Relaxed point defects in Se3Zn2La6O6Te2 (I-4m2)

Each is one defect in a periodic cell, named by the atoms that it adds and removes. Nearby atoms may have rearranged, and its site needn't be the most stable one. Unless it was free, the lattice is the bulk crystal's, which may come from another functional.

As in place of one Se atom (AsLa30O30Se14Te10Zn10, charge +1), loosely relaxed in r2SCAN:
95
Lattice="-8.1871 -4.0936 0 -4.0936 8.1871 0 -2.0468 -2.0468 -24.8233" pbc="T T T"
Se -10.232 -2.043 -24.806
As -14.315 2.042 -24.763
Se -6.137 2 -24.805
Se -10.21 2.056 -24.814
Zn -6.174 4.095 -23.587
Zn -10.288 -4.128 -23.536
Zn -10.186 0.008 -23.521
Zn -6.1 -0.042 -23.497
Zn -10.216 4.092 -23.492
Se -12.199 -0.092 -22.004
Se -8.177 -0.01 -21.967
Se -8.174 -4.046 -21.944
Se -4.134 -0.012 -21.945
Se -8.21 4.089 -21.915
La -5.935 5.988 -20.665
La -6.28 -2.024 -20.356
La -10.344 -2.019 -20.341
La -6.146 1.992 -20.298
La -10.164 2.08 -20.301
O -6.12 4.105 -19.171
O -8.333 -2.166 -19.058
O -10.251 -0.007 -19.11
O -12.241 2.096 -19.12
O -3.498 -1.581 -19.013
O -2.448 -0.474 -19.034
O -6.176 -0.083 -19.018
O -8.167 2.05 -18.993
O -4.105 2.026 -18.99
O -10.127 4.231 -19.032
La -12.29 0.058 -17.879
La -8.129 -4.154 -17.821
La -8.261 -0.043 -17.836
La -8.074 4.089 -17.848
La -4.287 0.169 -17.574
Te -10.246 -2.051 -15.789
Te -6.151 -2.053 -15.796
Te -10.237 2.078 -15.81
Te -6.131 6.164 -15.756
Te -6.213 2.117 -15.736
La -8.2 -4.08 -13.585
La -8.212 0.01 -13.571
La -4.092 0.008 -13.556
La -8.2 4.11 -13.578
La -4.109 4.109 -13.592
O -8.198 -2.031 -12.41
O -4.101 -2.032 -12.397
O -10.251 0.017 -12.408
O -6.153 0.013 -12.411
O -2.052 0.014 -12.395
O -12.291 2.06 -12.415
O -8.208 2.06 -12.408
O -4.102 2.06 -12.41
O -10.25 4.114 -12.406
O -6.148 4.106 -12.404
La -10.242 -2.029 -11.153
La -6.147 -2.024 -11.156
La -10.264 2.073 -11.159
La -6.156 2.063 -11.165
La -6.144 6.148 -11.154
Te -8.192 -4.088 -9.116
Te -8.182 0.006 -9.118
Te -4.093 0.005 -9.121
Te -8.19 4.107 -9.121
Te -4.101 4.103 -9.117
La -6.136 -2.05 -6.959
La -10.227 2.049 -6.965
La -6.138 2.045 -6.966
La -2.042 2.041 -6.962
La -6.136 6.138 -6.957
O -8.184 -2.054 -5.781
O -4.089 -2.051 -5.784
O -10.23 -0.002 -5.772
O -6.136 -0.001 -5.762
O -2.042 -0.004 -5.751
O -8.182 2.045 -5.784
O -4.091 2.043 -5.786
O -10.231 4.092 -5.752
O -6.137 4.089 -5.761
O -4.087 6.141 -5.783
La -8.183 -4.096 -4.53
La -8.187 -0.005 -4.547
La -4.091 -0.004 -4.538
La -8.183 4.09 -4.536
La -4.086 4.092 -4.548
Se -6.127 -2.044 -2.822
Se -10.217 2.035 -2.811
Se -6.144 2.038 -2.804
Se -2.062 2.046 -2.813
Se -6.144 6.119 -2.82
Zn -10.23 -0.004 -1.381
Zn -6.15 -0.02 -1.376
Zn -6.125 4.093 -1.377
Zn -1.953 -0.016 -1.306
Zn -10.306 4.092 -1.303
Se -4.101 -0.022 -0.006
